Relaxed crystal structures

TlIrO3 (R-3), relaxed in rev-vdW-DF2:
{"group": "R-3", "cell": {"a": 5.399, "c": 19.1}, "sites": [["Tl", "6c", 0, 0, 0.1255], ["Ir", "6c", 0, 0, 0.3338], ["O", "18f", 0.0008, 0.3962, 0.9439]]}

Tl3BO3 (P-62m), relaxed in rev-vdW-DF2:
{"group": "P-62m", "cell": {"a": 7.476, "c": 3.698}, "sites": [["Tl", "3f", 0.3715, 0, 0], ["B", "1a", 0, 0, 0], ["O", "3f", 0.8142, 0, 0]]}

Rb3BO3 (P-62m), relaxed in rev-vdW-DF2:
{"group": "P-62m", "cell": {"a": 7.238, "c": 8.49}, "sites": [["Rb", "3f", 0.4192, 0, 0], ["B", "1a", 0, 0, 0], ["O", "3f", 0.8051, 0, 0]]}

TlHg2AuO4 (I4/m), relaxed in rev-vdW-DF2:
{"group": "I4/m", "cell": {"a": 6.707, "c": 6.589}, "sites": [["Au", "2a", 0, 0, 0], ["Tl", "2b", 0, 0, 0.5], ["Hg", "4c", 0, 0.5, 0], ["O", "8h", 0.249, 0.1671, 0]]}

TlCuHg2O4 (I4/m), relaxed in rev-vdW-DF2:
{"group": "I4/m", "cell": {"a": 6.518, "c": 6.422}, "sites": [["Cu", "2a", 0, 0, 0], ["Tl", "2b", 0, 0, 0.5], ["Hg", "4c", 0, 0.5, 0], ["O", "8h", 0.2334, 0.16, 0]]}

TlHg2AuO4 (P-1), relaxed in rev-vdW-DF2:
{"group": "P-1", "cell": {"a": 6.744, "b": 6.763, "c": 3.897, "alpha": 63.06, "beta": 63.44, "gamma": 89.11}, "sites": [["Au", "1a", 0, 0, 0], ["Tl", "1e", 0.5, 0.5, 0], ["Hg", "1d", 0.5, 0, 0], ["Hg", "1c", 0, 0.5, 0], ["O", "2i", 0.277, 0.191, -0.1255], ["O", "2i", 0.8287, 0.246, 0.0176]]}

Tl3SbO3 (P31m), relaxed in rev-vdW-DF2:
{"group": "P31m", "cell": {"a": 6.464, "c": 4.963}, "sites": [["Sb", "1a", 0, 0, 0.3], ["O", "3c", 0.74, 0, 0.5107], ["Tl", "3c", 0.3745, 0, 0.7796]]}

Tl3BiO3 (P31m), relaxed in rev-vdW-DF2:
{"group": "P31m", "cell": {"a": 6.435, "c": 5.145}, "sites": [["Bi", "1a", 0, 0, 0.272], ["O", "3c", 0.7296, 0, 0.5016], ["Tl", "3c", 0.3782, 0, 0.7513]]}

TlO (P4mm), relaxed in rev-vdW-DF2:
{"group": "P4mm", "cell": {"a": 4.215, "c": 4.678}, "sites": [["Tl", "1a", 0, 0, 0.343], ["Tl", "1b", 0.5, 0.5, 0.782], ["O", "2c", 0.5, 0, 0.4898]]}

TlSbO2 (P4mm), relaxed in rev-vdW-DF2:
{"group": "P4mm", "cell": {"a": 3.812, "c": 5.274}, "sites": [["Sb", "1a", 0, 0, 0.308], ["Tl", "1b", 0.5, 0.5, 0.7971], ["O", "2c", 0.5, 0, 0.481]]}

LiTlO (P3m1), relaxed in r2SCAN:
{"group": "P3m1", "cell": {"a": 3.299, "c": 5.161}, "sites": [["O", "1a", 0, 0, 0.5], ["Tl", "1b", "1/3", "2/3", 0.8088], ["Li", "1c", "2/3", "1/3", 0.3702]]}

LiTlO (P3m1), relaxed in rev-vdW-DF2:
{"group": "P3m1", "cell": {"a": 3.315, "c": 5.089}, "sites": [["O", "1a", 0, 0, 0.5], ["Tl", "1b", "1/3", "2/3", 0.8195], ["Li", "1c", "2/3", "1/3", 0.3756]]}

LiTlO (P4/nmm), relaxed in rev-vdW-DF2:
{"group": "P4/nmm", "origin": 2, "cell": {"a": 3.331, "c": 8.151}, "sites": [["Li", "2a", 0.75, 0.25, 0], ["Tl", "2c", 0.25, 0.25, 0.3057], ["O", "2c", 0.25, 0.25, 0.8727]]}
